Relaxed point defects in KCoO2 (P4/nmm)

Each is one defect in a periodic cell, named by the atoms that it adds and removes. Nearby atoms may have rearranged, and its site needn't be the most stable one. Unless it was free, the lattice is the bulk crystal's, which may come from another functional.

One O vacancy (Co16K16O31), relaxed in r2SCAN+U:
63
Lattice="7.5855 7.5855 0 0.0069 -7.5924 7.9229 7.613 -22.784 15.8457" pbc="T T T"
Co 0.952 -2.868 2.487
Co 4.797 0.958 2.502
O 2.846 -2.856 3.215
O 8.545 2.844 3.238
O 4.752 -1.014 3.275
O 6.712 0.948 3.318
Co 2.852 -4.736 3.958
Co 2.871 -0.967 3.954
Co 6.642 -0.965 3.976
O 2.829 -4.741 5.695
O 6.663 -0.954 5.72
K 8.551 0.939 5.711
K 4.746 -6.649 5.961
K 4.749 -2.857 5.955
K 8.542 -2.869 5.956
K 6.597 -8.502 8.428
K 6.596 -4.801 8.435
K 10.434 -4.749 8.429
K 2.95 -8.554 8.491
O 4.679 -6.649 8.548
O 4.759 -10.468 8.695
O 8.558 -6.654 8.706
O 8.537 -2.829 8.672
Co 4.733 -14.242 10.424
Co 4.758 -10.445 10.435
Co 8.55 -10.426 10.409
Co 8.548 -6.653 10.438
O 6.627 -14.243 11.106
O 8.549 -12.303 11.112
O 6.659 -10.445 11.145
O 10.443 -10.442 11.14
O 4.752 -12.344 11.152
O 8.552 -8.555 11.164
O 12.34 -8.553 11.154
O 10.443 -6.653 11.175
Co 6.642 -12.324 11.865
Co 10.447 -8.563 11.884
O 6.671 -16.139 13.596
O 6.67 -12.348 13.593
O 10.436 -12.347 13.615
O 10.424 -8.558 13.62
K 4.76 -18.033 13.882
K 8.561 -18.021 13.878
K 8.552 -14.245 14.001
K 6.613 -19.88 16.381
K 10.543 -19.927 16.389
K 14.198 -16.206 16.379
K 10.448 -16.149 16.351
O 8.551 -18.061 16.593
O 12.354 -18.028 16.623
O 12.372 -14.248 16.607
Co 12.355 -18.044 18.364
Co 8.557 -21.836 18.779
O 8.556 -23.774 19.043
O 10.445 -21.836 19.092
O 12.37 -19.876 19.145
O 14.26 -18.046 19.068
Co 6.652 -23.756 19.791
Co 10.476 -19.922 19.803
Co 14.261 -19.93 19.832
O 10.45 -23.733 21.534
O 14.284 -19.942 21.576
K 12.349 -21.836 21.744
